Relaxed structures from a DFT study of Sn on Al's site at the intrinsic stacking fault on (111) in AlSb (F-43m)

They can include metastable forms, forms that only their symmetry keeps from distorting, and reference structures, such as a clean host or a free molecule. Many lattices were held, and may come from another functional. Learned potentials proposed many of the starting structures, and made any amorphous part.

A periodic cell with the fault and a point defect at one site (95 Al, 96 Sb and 1 Sn atoms, charge +1), relaxed in r2SCAN:
192
Lattice="13.1117 -7.5701 0 0 15.1401 0 0 0 28.5801" pbc="T T T"
Sb 6.555 -3.785 2.655
Sb 10.927 -3.785 2.657
Sb 0 0 2.656
Sb 4.37 0 2.656
Sb 8.741 0 2.654
Sb 2.185 3.785 2.656
Sb 6.555 3.785 2.657
Sb 10.927 3.785 2.655
Sb 0 7.569 2.655
Sb 4.37 7.569 2.655
Sb 8.742 7.57 2.655
Sb 2.185 11.356 2.656
Al 8.74 -5.046 3.539
Al 2.185 -1.261 3.542
Al 6.556 -1.262 3.54
Al 10.926 -1.261 3.539
Al 0.001 2.523 3.542
Al 4.37 2.523 3.542
Al 8.742 2.524 3.539
Al 2.185 6.309 3.54
Al 6.556 6.309 3.539
Al 10.926 6.308 3.54
Al 0 10.093 3.539
Al 4.37 10.093 3.539
Sb 8.739 -5.045 6.217
Sb 2.185 -1.263 6.221
Sb 6.556 -1.262 6.218
Sb 10.924 -1.26 6.217
Sb -0.001 2.524 6.221
Sb 4.372 2.524 6.221
Sb 8.744 2.525 6.217
Sb 2.185 6.309 6.218
Sb 6.558 6.31 6.217
Sb 10.926 6.308 6.219
Sb 0 10.091 6.217
Sb 4.37 10.09 6.217
Al 10.923 -6.308 7.099
Al 8.741 -2.523 7.104
Al 13.109 -2.52 7.099
Al 2.186 1.262 7.102
Al 6.56 1.262 7.098
Al 10.927 1.262 7.104
Al 4.373 5.05 7.099
Al 8.741 5.047 7.104
Al 2.185 8.832 7.104
Al 6.556 8.832 7.105
Al -0.001 12.613 7.099
Al 4.372 12.613 7.098
Sb 8.74 -2.523 9.783
Sb 13.103 -2.517 9.778
Sb 2.186 1.261 9.791
Sb 6.567 1.266 9.777
Sb 10.927 1.261 9.783
Sb 8.742 5.047 9.783
Sb 13.11 5.035 9.778
Sb 4.38 5.054 9.778
Sb 2.185 8.83 9.783
Sb 6.556 8.832 9.783
Sb 10.916 8.836 9.778
Sb 4.372 12.605 9.777
Al 4.382 -0.006 10.634
Al 2.186 3.797 10.635
Al 13.102 7.564 10.635
Al 6.56 -3.788 10.68
Al 10.924 -3.784 10.677
Al 8.746 -0.002 10.68
Al 6.559 3.786 10.677
Al 10.923 3.782 10.68
Al 0 7.574 10.68
Al 4.371 7.575 10.68
Al 8.737 7.568 10.68
Al 2.186 11.351 10.677
Sb 4.487 -0.068 13.334
Sb 2.186 3.918 13.335
Sb 12.997 7.504 13.335
Sb 6.566 -3.792 13.37
Sb 10.919 -3.781 13.367
Sb 8.752 -0.006 13.37
Sb 6.563 3.789 13.367
Sb 10.916 3.778 13.37
Sb 0 7.581 13.37
Sb 4.371 7.582 13.37
Sb 8.731 7.564 13.37
Sb 2.185 11.346 13.367
Al 8.738 -2.522 14.288
Al 13.068 -2.496 14.3
Sn 2.186 1.261 14.289
Al 6.602 1.284 14.299
Al 10.927 1.261 14.286
Al 8.744 5.048 14.288
Al 13.109 4.995 14.3
Al 4.414 5.075 14.299
Al 2.185 8.828 14.288
Al 6.556 8.831 14.286
Al 10.88 8.854 14.3
Al 4.373 12.564 14.299
Sb 10.915 -6.302 16.977
Sb 8.74 -2.523 16.971
Sb 13.101 -2.517 16.977
Sb 6.568 1.268 16.976
Sb 10.927 1.261 16.969
Sb 8.743 5.047 16.971
Sb 4.382 5.054 16.977
Sb 2.186 8.831 16.971
Sb 6.556 8.832 16.97
Sb 0 12.604 16.977
Sb 4.371 12.604 16.976
Sb 2.185 1.262 17.117
Al 6.563 -3.79 17.874
Al 10.92 -3.781 17.881
Al 4.417 -0.026 17.887
Al 8.75 -0.003 17.875
Al 2.186 3.838 17.888
Al 6.563 3.789 17.881
Al 10.92 3.78 17.875
Al 13.066 7.544 17.888
Al 0 7.579 17.875
Al 4.372 7.579 17.875
Al 8.733 7.566 17.875
Al 2.186 11.347 17.881
Sb 6.556 -3.786 20.544
Sb 10.923 -3.783 20.549
Sb 8.742 0 20.544
Sb 6.559 3.787 20.548
Sb 10.926 3.784 20.545
Sb -0.001 7.571 20.544
Sb 4.371 7.571 20.545
Sb 8.74 7.57 20.545
Sb 2.185 11.352 20.548
Sb 4.374 -0.002 20.555
Sb 2.185 3.79 20.556
Sb 13.107 7.568 20.555
Al 13.108 -5.044 21.439
Al 6.563 -1.266 21.442
Al 10.927 -1.26 21.439
Al 4.375 2.526 21.439
Al 8.743 2.522 21.439
Al 13.11 2.523 21.439
Al 2.185 6.317 21.443
Al 6.555 6.31 21.44
Al 10.919 6.304 21.443
Al 4.373 10.093 21.439
Al 8.74 10.092 21.439
Al 2.185 13.874 21.438
Sb 8.741 -5.047 24.111
Sb 2.185 -1.262 24.11
Sb 6.557 -1.262 24.113
Sb 10.927 -1.261 24.111
Sb 0 2.523 24.11
Sb 4.37 2.523 24.11
Sb 8.741 2.523 24.111
Sb 2.185 6.31 24.113
Sb 6.555 6.309 24.111
Sb 10.925 6.308 24.113
Sb -0.001 10.093 24.111
Sb 4.371 10.094 24.111
Al 10.926 -6.308 25
Al 4.371 -2.523 25
Al 8.743 -2.524 25.001
Al 2.185 1.262 25
Al 6.556 1.262 25
Al 10.926 1.262 25.001
Al 0 5.047 25
Al 4.371 5.047 25
Al 8.739 5.046 25.002
Al 2.185 8.834 25.001
Al 6.556 8.832 25.001
Al 0 12.616 25
Sb 10.926 -6.308 27.673
Sb 4.37 -2.523 27.673
Sb 8.742 -2.524 27.674
Sb 2.185 1.262 27.673
Sb 6.555 1.262 27.673
Sb 10.926 1.262 27.674
Sb 0 5.046 27.673
Sb 4.37 5.046 27.673
Sb 8.74 5.046 27.674
Sb 2.185 8.833 27.674
Sb 6.556 8.832 27.674
Sb 0 12.617 27.673
Al 6.556 -3.785 28.56
Al 10.927 -3.785 28.561
Al 0 0 28.561
Al 4.37 0 28.56
Al 8.741 0 28.559
Al 2.185 3.785 28.56
Al 6.555 3.785 28.561
Al 10.926 3.785 28.56
Al 0 7.57 28.56
Al 4.37 7.57 28.56
Al 8.741 7.57 28.56
Al 2.185 11.356 28.561

A periodic cell with the fault and a point defect at one site (95 Al, 96 Sb and 1 Sn atoms, charge +1), relaxed in r2SCAN:
192
Lattice="13.1117 -7.5701 0 0 15.1401 0 0 0 28.5801" pbc="T T T"
Sb 6.554 -3.784 2.649
Sb 10.925 -3.784 2.65
Sb 6.557 3.786 2.649
Sb 10.925 3.783 2.65
Sb 0 7.568 2.649
Sb 8.739 7.57 2.65
Sb 2.186 11.353 2.65
Sb 0 0 2.651
Sb 4.372 0 2.65
Sb 8.741 0 2.651
Sb 2.186 3.786 2.65
Sb 4.371 7.57 2.651
Al 8.739 -5.046 3.53
Al 2.187 -1.262 3.529
Al 6.557 -1.262 3.536
Al 10.926 -1.261 3.536
Al 0 2.525 3.529
Al 4.372 2.524 3.53
Al 8.741 2.522 3.536
Al 2.186 6.309 3.536
Al 6.555 6.308 3.536
Al 10.925 6.308 3.529
Al 0 10.091 3.53
Al 4.371 10.093 3.536
Sb 8.73 -5.041 6.211
Sb 2.194 -1.267 6.212
Sb 6.557 -1.262 6.217
Sb 10.926 -1.26 6.216
Sb 0 2.534 6.212
Sb 4.381 2.529 6.212
Sb 8.74 2.522 6.217
Sb 2.186 6.31 6.217
Sb 6.554 6.308 6.217
Sb 10.917 6.303 6.212
Sb 0 10.081 6.211
Sb 4.372 10.092 6.217
Al 10.924 -6.307 7.058
Al 4.379 -2.529 7.106
Al 8.743 -2.52 7.108
Al 2.188 1.263 7.059
Al 6.558 1.258 7.108
Al 10.922 1.261 7.108
Al 8.733 5.042 7.106
Al 0 5.057 7.107
Al 4.369 5.05 7.108
Al 2.189 8.831 7.108
Al 6.553 8.828 7.108
Al 0 12.614 7.059
Sb 10.808 -6.24 9.745
Sb 2.303 1.33 9.746
Sb 0 12.481 9.745
Sb 4.379 -2.528 9.785
Sb 8.73 -2.517 9.786
Sb 10.925 1.248 9.787
Sb 6.567 1.267 9.786
Sb 8.734 5.042 9.785
Sb 0 5.055 9.785
Sb 4.382 5.053 9.786
Sb 2.186 8.819 9.786
Sb 6.544 8.837 9.787
Al 6.559 -3.788 10.704
Al 10.922 -3.733 10.714
Sn 0 0 10.694
Al 4.418 -0.023 10.714
Al 8.741 0 10.701
Al 2.19 3.837 10.714
Al 6.554 3.783 10.704
Al 10.884 3.756 10.714
Al 8.695 7.547 10.714
Al 0 7.573 10.704
Al 4.37 7.57 10.701
Al 2.229 11.325 10.714
Sb 6.557 -3.786 13.387
Sb 10.927 -3.773 13.391
Sb 4.381 -0.006 13.391
Sb 8.741 -0.001 13.384
Sb 2.185 3.797 13.391
Sb 6.555 3.784 13.387
Sb 10.917 3.779 13.391
Sb 0 7.571 13.387
Sb 4.371 7.57 13.384
Sb 8.731 7.564 13.391
Sb 2.196 11.349 13.391
Sb 0 0 13.523
Al 10.882 -6.283 14.307
Al 4.377 -2.528 14.301
Al 8.734 -2.519 14.295
Al 2.229 1.287 14.307
Al 6.563 1.264 14.295
Al 10.925 1.253 14.295
Al 8.735 5.042 14.301
Al 0 5.054 14.301
Al 4.377 5.051 14.295
Al 2.186 8.823 14.294
Al 6.548 8.834 14.295
Al 0 12.566 14.307
Sb 10.922 -6.306 16.985
Sb 4.372 -2.523 16.98
Sb 8.74 -2.522 16.976
Sb 2.191 1.265 16.985
Sb 6.558 1.262 16.976
Sb 10.927 1.26 16.976
Sb 0.001 5.047 16.98
Sb 4.373 5.048 16.976
Sb 8.741 5.046 16.979
Sb 2.186 8.83 16.975
Sb 6.555 8.832 16.976
Sb 0.001 12.611 16.985
Al 6.558 -3.786 17.873
Al 10.925 -3.779 17.875
Al 0.001 0 17.869
Al 4.378 -0.001 17.875
Al 8.742 0 17.872
Al 2.189 3.791 17.875
Al 6.556 3.785 17.873
Al 10.923 3.78 17.875
Al 0.001 7.572 17.873
Al 4.371 7.57 17.872
Al 8.736 7.569 17.875
Al 2.19 11.35 17.875
Sb 6.557 -3.785 20.543
Sb 10.926 -3.785 20.545
Sb 0.001 0 20.541
Sb 4.372 0.001 20.545
Sb 8.742 0 20.543
Sb 2.187 3.786 20.545
Sb 6.556 3.785 20.543
Sb 10.927 3.784 20.544
Sb 0.001 7.57 20.543
Sb 4.371 7.57 20.543
Sb 8.741 7.57 20.545
Sb 2.186 11.354 20.544
Al 8.741 -5.046 21.434
Al 2.187 -1.262 21.431
Al 6.558 -1.262 21.433
Al 10.927 -1.261 21.432
Al 0.001 2.524 21.431
Al 4.372 2.524 21.434
Al 8.741 2.523 21.433
Al 2.186 6.31 21.432
Al 6.556 6.308 21.433
Al 10.927 6.308 21.431
Al 0.001 10.093 21.433
Al 4.372 10.093 21.432
Sb 8.742 -5.047 24.107
Sb 2.185 -1.261 24.105
Sb 6.557 -1.262 24.106
Sb 10.927 -1.261 24.105
Sb 0.001 2.523 24.105
Sb 4.371 2.523 24.107
Sb 8.741 2.523 24.106
Sb 2.186 6.309 24.106
Sb 6.556 6.308 24.106
Sb 10.928 6.309 24.105
Sb 0.001 10.093 24.106
Sb 4.372 10.093 24.105
Al 10.927 -6.308 24.992
Al 4.371 -2.523 24.991
Al 8.742 -2.523 24.993
Al 2.186 1.262 24.993
Al 6.557 1.261 24.993
Al 10.927 1.262 24.993
Al 0.001 5.046 24.991
Al 4.371 5.047 24.993
Al 8.742 5.047 24.991
Al 2.186 8.832 24.993
Al 6.557 8.831 24.993
Al 0.001 12.617 24.992
Sb 10.927 -6.309 27.668
Sb 4.371 -2.524 27.666
Sb 8.742 -2.523 27.668
Sb 2.186 1.262 27.668
Sb 6.556 1.261 27.668
Sb 10.926 1.261 27.668
Sb 0 5.047 27.666
Sb 4.371 5.047 27.668
Sb 8.741 5.046 27.666
Sb 2.186 8.832 27.668
Sb 6.556 8.831 27.668
Sb 0 12.617 27.668
Al 6.556 -3.785 28.551
Al 10.927 -3.785 28.552
Al 0 0 28.552
Al 4.371 -0.001 28.552
Al 8.742 0 28.554
Al 2.185 3.785 28.552
Al 6.556 3.785 28.551
Al 10.926 3.785 28.552
Al 0 7.57 28.551
Al 4.371 7.57 28.554
Al 8.741 7.57 28.552
Al 2.186 11.355 28.552

A periodic cell with the fault and a point defect at one site (95 Al, 96 Sb and 1 Sn atoms, charge +1), relaxed in r2SCAN:
192
Lattice="13.1117 -7.5701 0 0 15.1401 0 0 0 28.5801" pbc="T T T"
Sb 6.556 -3.785 2.662
Sb 10.926 -3.786 2.661
Sb 0 0 2.66
Sb 4.37 0.001 2.661
Sb 8.741 0 2.659
Sb 2.185 3.784 2.661
Sb 6.555 3.785 2.662
Sb 10.927 3.785 2.661
Sb 0 7.57 2.662
Sb 4.37 7.57 2.659
Sb 8.742 7.571 2.661
Sb 2.184 11.355 2.661
Al 8.741 -5.047 3.549
Al 2.185 -1.261 3.547
Al 6.556 -1.261 3.546
Al 10.926 -1.262 3.546
Al 0 2.523 3.548
Al 4.37 2.523 3.549
Al 8.742 2.523 3.546
Al 2.186 6.308 3.546
Al 6.556 6.309 3.546
Al 10.927 6.309 3.548
Al 0 10.094 3.549
Al 4.37 10.093 3.546
Sb 8.741 -5.047 6.224
Sb 2.185 -1.262 6.223
Sb 6.556 -1.262 6.221
Sb 10.926 -1.262 6.221
Sb 0 2.523 6.224
Sb 4.369 2.523 6.225
Sb 8.741 2.523 6.221
Sb 2.185 6.308 6.221
Sb 6.555 6.308 6.221
Sb 10.926 6.308 6.224
Sb 0 10.094 6.224
Sb 4.37 10.093 6.221
Al 10.927 -6.309 7.109
Al 4.371 -2.524 7.106
Al 8.741 -2.523 7.106
Al 2.184 1.261 7.11
Al 6.556 1.262 7.107
Al 10.926 1.261 7.106
Al 0 5.047 7.106
Al 4.371 5.047 7.107
Al 8.74 5.046 7.106
Al 2.185 8.831 7.107
Al 6.555 8.832 7.106
Al 0 12.617 7.109
Sb 10.925 -6.308 9.788
Sb 4.373 -2.525 9.783
Sb 8.74 -2.523 9.783
Sb 2.186 1.262 9.788
Sb 6.557 1.261 9.784
Sb 10.926 1.259 9.783
Sb 0 5.049 9.783
Sb 4.371 5.047 9.783
Sb 8.739 5.045 9.782
Sb 2.186 8.83 9.783
Sb 6.554 8.832 9.783
Sb 0 12.615 9.788
Al 6.557 -3.786 10.677
Al 10.926 -3.781 10.671
Al 0 -0.001 10.674
Al 4.374 -0.002 10.672
Al 8.741 0 10.677
Al 2.186 3.788 10.672
Al 6.554 3.784 10.677
Al 10.923 3.782 10.671
Al 0 7.572 10.677
Al 4.371 7.57 10.677
Al 8.737 7.568 10.671
Al 2.188 11.352 10.671
Sb 6.557 -3.787 13.368
Sb 10.925 -3.774 13.362
Sb 0 0 13.375
Sb 4.382 -0.006 13.363
Sb 8.741 -0.001 13.367
Sb 2.186 3.797 13.363
Sb 6.555 3.784 13.368
Sb 10.917 3.777 13.362
Sb 0 7.571 13.368
Sb 4.37 7.57 13.367
Sb 8.73 7.565 13.362
Sb 2.195 11.347 13.363
Al 10.916 -6.303 14.221
Al 2.195 1.267 14.22
Al 0 12.605 14.221
Al 4.373 -2.526 14.265
Al 8.737 -2.521 14.268
Al 6.56 1.263 14.268
Al 10.925 1.256 14.268
Al -0.001 5.049 14.265
Al 4.374 5.049 14.268
Al 8.739 5.045 14.264
Al 2.186 8.826 14.268
Al 6.551 8.832 14.268
Sb 10.815 -6.243 16.92
Sb 2.301 1.328 16.92
Sb 0.002 12.486 16.92
Sb 4.381 -2.53 16.955
Sb 8.733 -2.517 16.958
Sb 6.566 1.266 16.958
Sb 10.925 1.251 16.958
Sb 8.734 5.041 16.954
Sb 0.001 5.057 16.955
Sb 4.381 5.053 16.958
Sb 2.187 8.821 16.957
Sb 6.547 8.834 16.958
Al 6.563 -3.789 17.87
Al 10.926 -3.733 17.881
Sn 0.003 0.001 17.872
Al 4.417 -0.026 17.882
Al 8.741 0 17.869
Al 2.188 3.838 17.882
Al 6.552 3.782 17.87
Al 10.884 3.758 17.881
Al 8.698 7.545 17.881
Al 0.001 7.576 17.87
Al 4.371 7.57 17.869
Al 2.231 11.328 17.881
Sb 6.555 -3.785 20.541
Sb 10.919 -3.778 20.547
Sb 4.382 0.005 20.549
Sb 8.742 0 20.541
Sb 2.196 3.791 20.548
Sb 6.559 3.786 20.542
Sb 10.927 3.774 20.547
Sb 0.001 7.568 20.541
Sb 4.372 7.57 20.541
Sb 8.732 7.574 20.547
Sb 2.187 11.344 20.548
Sb 0.003 0.001 20.689
Al 8.736 -5.043 21.445
Al 6.565 -1.266 21.444
Al 10.926 -1.253 21.444
Al 4.38 2.527 21.446
Al 8.736 2.518 21.444
Al 2.187 6.318 21.444
Al 6.549 6.305 21.444
Al 0.001 10.085 21.445
Al 4.379 10.088 21.444
Al 2.233 -1.289 21.462
Al 0.001 2.577 21.46
Al 10.883 6.282 21.458
Sb 8.739 -5.045 24.114
Sb 2.189 -1.263 24.129
Sb 6.557 -1.261 24.115
Sb 10.927 -1.262 24.114
Sb 0.001 2.528 24.127
Sb 4.374 2.525 24.115
Sb 8.743 2.522 24.115
Sb 2.187 6.308 24.115
Sb 6.557 6.309 24.115
Sb 10.924 6.307 24.125
Sb 0.001 10.09 24.114
Sb 4.371 10.093 24.115
Al 10.922 -6.305 25.007
Al 4.378 -2.527 25.013
Al 8.742 -2.522 25.007
Al 2.192 1.266 25.008
Al 6.559 1.261 25.008
Al 10.927 1.26 25.007
Al 4.372 5.048 25.008
Al 8.736 5.043 25.012
Al 0.001 5.055 25.013
Al 2.187 8.831 25.007
Al 6.555 8.831 25.007
Al 0.001 12.611 25.008
Sb 10.926 -6.308 27.678
Sb 4.371 -2.523 27.683
Sb 8.741 -2.524 27.678
Sb 2.186 1.262 27.679
Sb 6.556 1.262 27.679
Sb 10.927 1.261 27.678
Sb 0 5.047 27.682
Sb 4.372 5.047 27.679
Sb 8.741 5.047 27.682
Sb 2.185 8.831 27.678
Sb 6.556 8.832 27.678
Sb 0 12.617 27.679
Al 6.557 -3.785 28.569
Al 10.926 -3.784 28.568
Al 0 0 28.566
Al 4.372 0.001 28.568
Al 8.742 0 28.566
Al 2.187 3.786 28.568
Al 6.556 3.785 28.569
Al 10.927 3.784 28.568
Al 0.001 7.571 28.569
Al 4.371 7.57 28.566
Al 8.74 7.571 28.568
Al 2.186 11.354 28.568

A periodic cell with the fault and a point defect at one site (95 Al, 96 Sb and 1 Sn atoms, charge +1), relaxed in r2SCAN:
192
Lattice="13.1117 -7.5701 0 0 15.1401 0 0 0 28.5801" pbc="T T T"
Al 6.563 -3.79 -0.001
Al 10.92 -3.781 0
Al 4.415 -0.025 0.014
Al 8.749 -0.003 -0.001
Al 2.186 3.836 0.014
Al 6.563 3.789 0
Al 10.92 3.78 -0.001
Al 13.068 7.545 0.014
Al 0 7.578 -0.001
Al 4.372 7.578 -0.001
Al 8.734 7.567 -0.001
Al 2.186 11.347 0
Sb 6.557 -3.786 2.669
Sb 10.925 -3.784 2.669
Sb 4.374 -0.002 2.681
Sb 8.743 0 2.669
Sb 2.186 3.789 2.681
Sb 6.558 3.786 2.669
Sb 10.927 3.784 2.669
Sb 0 7.571 2.669
Sb 4.371 7.571 2.669
Sb 8.741 7.57 2.669
Sb 13.109 7.568 2.681
Sb 2.186 11.353 2.669
Al 8.741 -5.048 3.563
Al 13.108 -5.044 3.564
Al 6.563 -1.265 3.567
Al 10.927 -1.26 3.563
Al 4.376 2.526 3.564
Al 8.743 2.523 3.563
Al 2.186 6.316 3.567
Al 6.556 6.31 3.563
Al 10.92 6.305 3.567
Al -0.001 10.093 3.563
Al 4.372 10.093 3.563
Al 2.186 13.873 3.564
Sb 8.741 -5.047 6.234
Sb 2.186 -1.262 6.235
Sb 6.558 -1.262 6.237
Sb 10.927 -1.261 6.234
Sb 0 2.524 6.235
Sb 4.371 2.524 6.235
Sb 8.742 2.523 6.234
Sb 2.186 6.31 6.237
Sb 6.556 6.309 6.234
Sb 10.926 6.308 6.237
Sb 0 10.093 6.234
Sb 4.371 10.093 6.234
Al 10.926 -6.308 7.123
Al 4.371 -2.524 7.123
Al 8.743 -2.524 7.124
Al 2.186 1.262 7.122
Al 6.557 1.262 7.123
Al 10.927 1.262 7.123
Al 0 5.047 7.124
Al 4.372 5.047 7.123
Al 8.74 5.046 7.124
Al 2.186 8.834 7.125
Al 6.556 8.832 7.123
Al 0 12.616 7.124
Sb 10.927 -6.308 9.795
Sb 4.371 -2.523 9.795
Sb 8.742 -2.524 9.796
Sb 2.186 1.262 9.795
Sb 6.556 1.262 9.795
Sb 10.927 1.262 9.795
Sb 0 5.047 9.795
Sb 4.371 5.047 9.795
Sb 8.741 5.046 9.796
Sb 2.186 8.832 9.796
Sb 6.556 8.832 9.795
Sb 0.001 12.617 9.796
Al 6.556 -3.785 10.688
Al 10.927 -3.785 10.689
Al 0 0 10.688
Al 4.371 0 10.688
Al 8.742 0 10.688
Al 2.186 3.785 10.688
Al 6.556 3.785 10.689
Al 10.927 3.785 10.688
Al 0 7.57 10.688
Al 4.371 7.57 10.688
Al 8.742 7.57 10.688
Al 2.186 11.355 10.689
Sb 6.556 -3.786 13.375
Sb 10.926 -3.785 13.375
Sb 0 0 13.375
Sb 4.371 0 13.375
Sb 8.742 0 13.374
Sb 2.185 3.785 13.375
Sb 6.556 3.785 13.375
Sb 10.927 3.784 13.375
Sb 0 7.57 13.375
Sb 4.371 7.57 13.374
Sb 8.741 7.57 13.374
Sb 2.185 11.354 13.375
Al 10.926 -6.309 14.269
Al 4.371 -2.524 14.269
Al 8.74 -2.523 14.268
Al 2.185 1.261 14.268
Al 6.556 1.261 14.269
Al 10.926 1.261 14.27
Al 0 5.047 14.269
Al 4.371 5.047 14.269
Al 8.742 5.047 14.268
Al 2.185 8.83 14.268
Al 6.556 8.831 14.27
Al 0 12.616 14.269
Sb 10.925 -6.308 16.957
Sb 4.372 -2.525 16.957
Sb 8.739 -2.522 16.956
Sb 2.186 1.261 16.958
Sb 6.558 1.262 16.957
Sb 10.927 1.262 16.959
Sb -0.001 5.048 16.957
Sb 4.372 5.048 16.957
Sb 8.744 5.048 16.956
Sb 2.186 8.828 16.956
Sb 6.556 8.832 16.959
Sb 0 12.615 16.957
Al 6.557 -3.786 17.847
Al 10.924 -3.784 17.84
Al -0.001 -0.001 17.839
Al 4.373 -0.001 17.838
Al 8.743 0 17.847
Al 2.186 3.787 17.838
Al 6.559 3.787 17.84
Al 10.927 3.784 17.847
Al 0 7.571 17.847
Al 4.372 7.571 17.847
Al 8.741 7.57 17.847
Al 2.186 11.352 17.84
Sb 6.557 -3.787 20.526
Sb 10.915 -3.779 20.52
Sb 4.38 -0.006 20.52
Sb 8.743 0 20.526
Sb 2.186 3.795 20.52
Sb 6.568 3.791 20.52
Sb 10.926 3.783 20.526
Sb -0.001 7.571 20.526
Sb 4.372 7.571 20.526
Sb 8.74 7.57 20.526
Sb 13.103 7.564 20.521
Sb 2.186 11.341 20.519
Al 13.109 -5.045 21.366
Al 6.565 -1.267 21.414
Al 10.928 -1.258 21.417
Al 4.375 2.525 21.365
Al 8.744 2.52 21.417
Al 13.108 2.522 21.417
Al 2.186 6.318 21.414
Al 6.555 6.312 21.417
Al 10.918 6.303 21.414
Al 4.375 10.093 21.417
Al 8.739 10.09 21.417
Al 2.186 13.874 21.365
Sb 8.73 -5.042 24.096
Sb 12.996 -4.979 24.053
Sb 6.565 -1.267 24.094
Sb 10.917 -1.255 24.096
Sb 8.753 2.529 24.096
Sb 4.488 2.591 24.052
Sb 2.186 6.318 24.093
Sb 6.566 6.316 24.096
Sb 10.919 6.304 24.093
Sb -0.001 10.081 24.096
Sb 4.372 10.081 24.096
Sb 2.186 13.744 24.053
Al 8.746 -2.526 25.005
Al 13.11 -2.472 25.015
Al 6.603 1.238 25.015
Sn 2.186 1.262 24.997
Al 10.927 1.261 25.004
Al 8.738 5.044 25.005
Al 13.069 5.018 25.015
Al 4.374 5.098 25.015
Al 2.186 8.837 25.005
Al 6.556 8.832 25.004
Al 10.881 8.808 25.015
Al 4.414 12.589 25.015
Sb 10.917 -6.304 27.682
Sb 8.74 -2.523 27.677
Sb 13.103 -2.517 27.682
Sb 6.566 1.266 27.682
Sb 10.927 1.261 27.677
Sb 8.743 5.048 27.677
Sb 4.38 5.053 27.682
Sb 2.186 8.83 27.677
Sb 6.556 8.832 27.677
Sb 0 12.606 27.682
Sb 4.372 12.606 27.682
Sb 2.186 1.261 27.818
